Relaxed structures: I41/a CaWO4(001) on I41/a AgTcO4(001)

1 cell of CaWO4(001) on 1 of AgTcO4(001), with [100] along [100]; the film is strained by +0.1% and +0.1% in the plane and −0.3% along its normal. The learned potential PET-MAD placed the film on the substrate, for up to three pairs of terminations. DFT then relaxed up to 6 Å on each side of the interface, with the rest of the substrate held and the rest of the film rigid, and the same atoms of each slab alone.

The interface (8 Ag, 7 Ca, 60 O, 8 Tc and 7 W atoms), relaxed in r2SCAN+rVV10:
90
Lattice="5.2266 0 0 0 5.2266 0 0 0 56" pbc="T T F"
O 3.758 0.839 7.017
O 1.46 4.388 7.016
Tc 2.61 5.226 7.965
Ag 5.222 2.612 8.099
O 1.785 1.201 8.912
O 3.436 4.027 8.915
O 4.447 1.225 10.005
O 0.774 4.006 9.998
Tc 5.226 0.001 10.944
Ag 2.609 2.612 10.881
O 1.219 0.755 11.903
O 4.009 4.471 11.904
O 4 1.883 12.89
O 1.227 3.343 12.89
Ag 2.613 0 13.856
Tc 0 2.613 13.856
O 0.73 1.387 14.822
O 4.497 3.84 14.822
O 3.343 1.387 15.751
O 1.883 3.84 15.751
Ag 0 0 16.717
Tc 2.613 2.613 16.717
O 1.387 1.883 17.683
O 3.84 3.343 17.683
O 3.84 0.73 18.613
O 1.387 4.497 18.613
Tc 2.613 0 19.579
Ag 0 2.613 19.579
O 1.883 1.227 20.545
O 3.343 4 20.545
O 4.497 1.227 21.474
O 0.73 4 21.474
Tc 0 0 22.44
Ag 2.613 2.613 22.44
O 1.227 0.73 23.406
O 4 4.497 23.406
O 3.995 1.884 24.385
O 1.237 3.343 24.381
Tc 0.004 2.615 25.347
Ag 2.617 0.002 25.355
O 0.728 1.382 26.316
O 4.512 3.851 26.314
O 3.333 1.407 27.302
O 1.906 3.832 27.3
Ag 0.008 0.007 28.256
Tc 2.622 2.621 28.29
O 1.369 1.878 29.229
O 3.876 3.366 29.225
O 3.85 0.814 30.169
O 1.395 4.434 30.171
Ca 0.01 2.625 31.142
W 2.623 0.011 31.175
O 1.785 1.302 32.109
O 3.463 3.948 32.107
O 4.409 1.253 32.973
O 0.841 3.998 32.972
Ca 2.625 2.625 33.939
W 0.012 0.013 33.96
O 1.274 0.84 34.925
O 3.975 4.411 34.922
O 4.009 1.777 35.764
O 1.241 3.473 35.762
Ca 2.627 0.012 36.752
W 0.013 2.625 36.752
O 0.866 1.399 37.741
O 4.397 3.862 37.734
O 3.48 1.401 38.567
O 1.785 3.86 38.573
Ca 0.014 0.013 39.557
W 2.626 2.625 39.559
O 1.393 1.778 40.544
O 3.857 3.472 40.546
O 3.854 0.859 41.374
O 1.395 4.391 41.376
W 2.626 0.012 42.363
Ca 0.014 2.626 42.364
O 1.784 1.249 43.346
O 3.48 4.012 43.353
O 4.417 1.275 44.216
O 0.845 3.983 44.215
W 0.013 0.012 45.179
Ca 2.629 2.626 45.214
O 1.259 0.865 46.14
O 3.996 4.385 46.142
O 3.943 1.724 47.061
O 1.314 3.525 47.067
Ca 2.629 0.01 47.934
W 0.015 2.621 47.961
O 0.898 1.452 48.942
O 4.355 3.783 48.946

The strained slab of I41/a CaWO4(001) alone (7 Ca, 28 O and 7 W atoms), relaxed in r2SCAN+rVV10:
42
Lattice="5.2266 0 0 0 5.2266 0 0 0 32" pbc="T T F"
O 3.774 0.892 6.632
O 1.47 4.364 6.632
W 2.623 0.013 7.634
Ca 0.011 2.626 7.639
O 1.713 1.309 8.532
O 3.536 3.943 8.527
O 4.372 1.253 9.416
O 0.88 4 9.416
W 0.013 0.014 10.381
Ca 2.626 2.626 10.366
O 1.263 0.844 11.355
O 3.988 4.408 11.351
O 4.011 1.778 12.207
O 1.243 3.473 12.205
Ca 2.629 0.013 13.195
W 0.015 2.625 13.195
O 0.868 1.399 14.184
O 4.399 3.862 14.177
O 3.482 1.401 15.011
O 1.787 3.86 15.016
Ca 0.016 0.013 16
W 2.628 2.625 16.002
O 1.395 1.778 16.987
O 3.859 3.472 16.989
O 3.856 0.859 17.817
O 1.397 4.391 17.819
W 2.628 0.012 18.806
Ca 0.015 2.626 18.807
O 1.786 1.249 19.789
O 3.482 4.013 19.796
O 4.419 1.275 20.66
O 0.847 3.983 20.658
W 0.015 0.013 21.622
Ca 2.63 2.626 21.657
O 1.26 0.865 22.583
O 3.998 4.385 22.586
O 3.945 1.724 23.504
O 1.316 3.525 23.51
Ca 2.631 0.011 24.377
W 0.017 2.622 24.404
O 0.9 1.452 25.386
O 4.357 3.784 25.389
